Relaxed structures from a DFT study of these cases:
- the Σ5 (210)[001] symmetric tilt grain boundary in fcc Cu; pulled along its normal at 0 K with the lateral lattice held, 30-site bicrystal 3.6 Å across at its narrowest with boundaries 12 Å apart
- a perfect crystal of fcc Cu; pulled normal to (210) at 0 K with the lateral lattice held and no shear, in its smallest cell

They can include metastable forms, forms that only their symmetry keeps from distorting, and reference structures, such as a clean host or a free molecule. Many lattices were held, and may come from another functional. Learned potentials proposed many of the starting structures, and made any amorphous part.

A periodic cell (1 Cu atom), relaxed in r2SCAN with the lattice held, which leaves a tensile stress of 23.2 GPa along z:
1
Lattice="1.7914 1.6023 -1.0895 0 -0.8011 3.2686 0 -2.4034 -1.0895" pbc="T T T"
Cu 0 0 0

A periodic cell (1 Cu atom), relaxed in r2SCAN with the lattice held, which leaves a tensile stress of 23.0 GPa along z:
1
Lattice="1.7914 1.6023 -1.1136 0 -0.8011 3.3408 0 -2.4034 -1.1136" pbc="T T T"
Cu 0 0 0

A periodic cell (1 Cu atom), relaxed in r2SCAN with the lattice held, which leaves a tensile stress of 23.3 GPa along z:
1
Lattice="1.7914 1.6023 -1.0475 0 -0.8011 3.1425 0 -2.4034 -1.0475" pbc="T T T"
Cu 0 0 0

A periodic cell (1 Cu atom), relaxed in PBEsol with the lattice held, which leaves a tensile stress of 0.9 GPa along z:
1
Lattice="1.7846 1.5962 -0.7981 0 -0.7981 2.3943 0 -2.3943 -0.7981" pbc="T T T"
Cu 0 0 0

A periodic cell (1 Cu atom), relaxed in PBEsol with the lattice held, which leaves a tensile stress of 6.9 GPa along z:
1
Lattice="1.7846 1.5962 -0.822 0 -0.7981 2.4661 0 -2.3943 -0.822" pbc="T T T"
Cu 0 0 0

A periodic cell (1 Cu atom), relaxed in PBEsol with the lattice held, which leaves a tensile stress of 11.6 GPa along z:
1
Lattice="1.7846 1.5962 -0.846 0 -0.7981 2.538 0 -2.3943 -0.846" pbc="T T T"
Cu 0 0 0

A periodic cell (1 Cu atom), relaxed in PBEsol with the lattice held, which leaves a tensile stress of 15.4 GPa along z:
1
Lattice="1.7846 1.5962 -0.8699 0 -0.7981 2.6098 0 -2.3943 -0.8699" pbc="T T T"
Cu 0 0 0

A periodic cell (1 Cu atom), relaxed in PBEsol with the lattice held, which leaves a tensile stress of 18.4 GPa along z:
1
Lattice="1.7846 1.5962 -0.8939 0 -0.7981 2.6816 0 -2.3943 -0.8939" pbc="T T T"
Cu 0 0 0

A periodic cell (1 Cu atom), relaxed in PBEsol with the lattice held, which leaves a tensile stress of 20.5 GPa along z:
1
Lattice="1.7846 1.5962 -0.9178 0 -0.7981 2.7534 0 -2.3943 -0.9178" pbc="T T T"
Cu 0 0 0

A periodic cell (1 Cu atom), relaxed in PBEsol with the lattice held, which leaves a tensile stress of 21.8 GPa along z:
1
Lattice="1.7846 1.5962 -0.9418 0 -0.7981 2.8253 0 -2.3943 -0.9418" pbc="T T T"
Cu 0 0 0

A periodic cell (1 Cu atom), relaxed in PBEsol with the lattice held, which leaves a tensile stress of 22.8 GPa along z:
1
Lattice="1.7846 1.5962 -0.9657 0 -0.7981 2.8971 0 -2.3943 -0.9657" pbc="T T T"
Cu 0 0 0

A periodic cell (1 Cu atom), relaxed in PBEsol with the lattice held, which leaves a tensile stress of 23.5 GPa along z:
1
Lattice="1.7846 1.5962 -0.9896 0 -0.7981 2.9689 0 -2.3943 -0.9896" pbc="T T T"
Cu 0 0 0

A periodic cell (1 Cu atom), relaxed in PBEsol with the lattice held, which leaves a tensile stress of 24.0 GPa along z:
1
Lattice="1.7846 1.5962 -1.0136 0 -0.7981 3.0408 0 -2.3943 -1.0136" pbc="T T T"
Cu 0 0 0

A periodic cell (1 Cu atom), relaxed in PBEsol with the lattice held, which leaves a tensile stress of 24.2 GPa along z:
1
Lattice="1.7846 1.5962 -1.0375 0 -0.7981 3.1126 0 -2.3943 -1.0375" pbc="T T T"
Cu 0 0 0

A periodic cell (1 Cu atom), relaxed in PBEsol with the lattice held, which leaves a tensile stress of 24.1 GPa along z:
1
Lattice="1.7846 1.5962 -1.0854 0 -0.7981 3.2563 0 -2.3943 -1.0854" pbc="T T T"
Cu 0 0 0

A periodic cell (1 Cu atom), relaxed in PBEsol with the lattice held, which leaves a tensile stress of 24.0 GPa along z:
1
Lattice="1.7846 1.5962 -1.1094 0 -0.7981 3.3281 0 -2.3943 -1.1094" pbc="T T T"
Cu 0 0 0

A periodic cell (1 Cu atom), relaxed in PBEsol with the lattice held, which leaves a tensile stress of 23.8 GPa along z:
1
Lattice="1.7846 1.5962 -1.1333 0 -0.7981 3.3999 0 -2.3943 -1.1333" pbc="T T T"
Cu 0 0 0

A periodic cell (1 Cu atom), relaxed in PBEsol with the lattice held, which leaves a tensile stress of 24.1 GPa along z:
1
Lattice="1.7846 1.5962 -1.0734 0 -0.7981 3.2203 0 -2.3943 -1.0734" pbc="T T T"
Cu 0 0 0

A periodic cell (1 Cu atom), relaxed in PBEsol with the lattice held, which leaves a tensile stress of 24.2 GPa along z:
1
Lattice="1.7846 1.5962 -1.0675 0 -0.7981 3.2024 0 -2.3943 -1.0675" pbc="T T T"
Cu 0 0 0

A periodic cell (1 Cu atom), relaxed in RPBE with the lattice held, which leaves a tensile stress of 0.9 GPa along z:
1
Lattice="1.84 1.6458 -0.8229 0 -0.8229 2.4687 0 -2.4687 -0.8229" pbc="T T T"
Cu 0 0 0

A periodic cell (1 Cu atom), relaxed in RPBE with the lattice held, which leaves a tensile stress of 5.2 GPa along z:
1
Lattice="1.84 1.6458 -0.8476 0 -0.8229 2.5427 0 -2.4687 -0.8476" pbc="T T T"
Cu 0 0 0

A periodic cell (1 Cu atom), relaxed in RPBE with the lattice held, which leaves a tensile stress of 8.7 GPa along z:
1
Lattice="1.84 1.6458 -0.8723 0 -0.8229 2.6168 0 -2.4687 -0.8723" pbc="T T T"
Cu 0 0 0

A periodic cell (1 Cu atom), relaxed in RPBE with the lattice held, which leaves a tensile stress of 11.5 GPa along z:
1
Lattice="1.84 1.6458 -0.8969 0 -0.8229 2.6908 0 -2.4687 -0.8969" pbc="T T T"
Cu 0 0 0

A periodic cell (1 Cu atom), relaxed in RPBE with the lattice held, which leaves a tensile stress of 13.7 GPa along z:
1
Lattice="1.84 1.6458 -0.9216 0 -0.8229 2.7649 0 -2.4687 -0.9216" pbc="T T T"
Cu 0 0 0

A periodic cell (1 Cu atom), relaxed in RPBE with the lattice held, which leaves a tensile stress of 15.2 GPa along z:
1
Lattice="1.84 1.6458 -0.9463 0 -0.8229 2.839 0 -2.4687 -0.9463" pbc="T T T"
Cu 0 0 0

A periodic cell (1 Cu atom), relaxed in RPBE with the lattice held, which leaves a tensile stress of 16.2 GPa along z:
1
Lattice="1.84 1.6458 -0.971 0 -0.8229 2.913 0 -2.4687 -0.971" pbc="T T T"
Cu 0 0 0

A periodic cell (1 Cu atom), relaxed in RPBE with the lattice held, which leaves a tensile stress of 16.9 GPa along z:
1
Lattice="1.84 1.6458 -0.9957 0 -0.8229 2.9871 0 -2.4687 -0.9957" pbc="T T T"
Cu 0 0 0

A periodic cell (1 Cu atom), relaxed in RPBE with the lattice held, which leaves a tensile stress of 17.4 GPa along z:
1
Lattice="1.84 1.6458 -1.0204 0 -0.8229 3.0611 0 -2.4687 -1.0204" pbc="T T T"
Cu 0 0 0

A periodic cell (1 Cu atom), relaxed in RPBE with the lattice held, which leaves a tensile stress of 17.7 GPa along z:
1
Lattice="1.84 1.6458 -1.0451 0 -0.8229 3.1352 0 -2.4687 -1.0451" pbc="T T T"
Cu 0 0 0

A periodic cell (1 Cu atom), relaxed in RPBE with the lattice held, which leaves a tensile stress of 17.8 GPa along z:
1
Lattice="1.84 1.6458 -1.0698 0 -0.8229 3.2093 0 -2.4687 -1.0698" pbc="T T T"
Cu 0 0 0

A periodic cell (1 Cu atom), relaxed in RPBE with the lattice held, which leaves a tensile stress of 17.7 GPa along z:
1
Lattice="1.84 1.6458 -1.1191 0 -0.8229 3.3574 0 -2.4687 -1.1191" pbc="T T T"
Cu 0 0 0

A periodic cell (1 Cu atom), relaxed in RPBE with the lattice held, which leaves a tensile stress of 17.6 GPa along z:
1
Lattice="1.84 1.6458 -1.1438 0 -0.8229 3.4314 0 -2.4687 -1.1438" pbc="T T T"
Cu 0 0 0

A periodic cell (1 Cu atom), relaxed in RPBE with the lattice held, which leaves a tensile stress of 17.8 GPa along z:
1
Lattice="1.84 1.6458 -1.0883 0 -0.8229 3.2648 0 -2.4687 -1.0883" pbc="T T T"
Cu 0 0 0
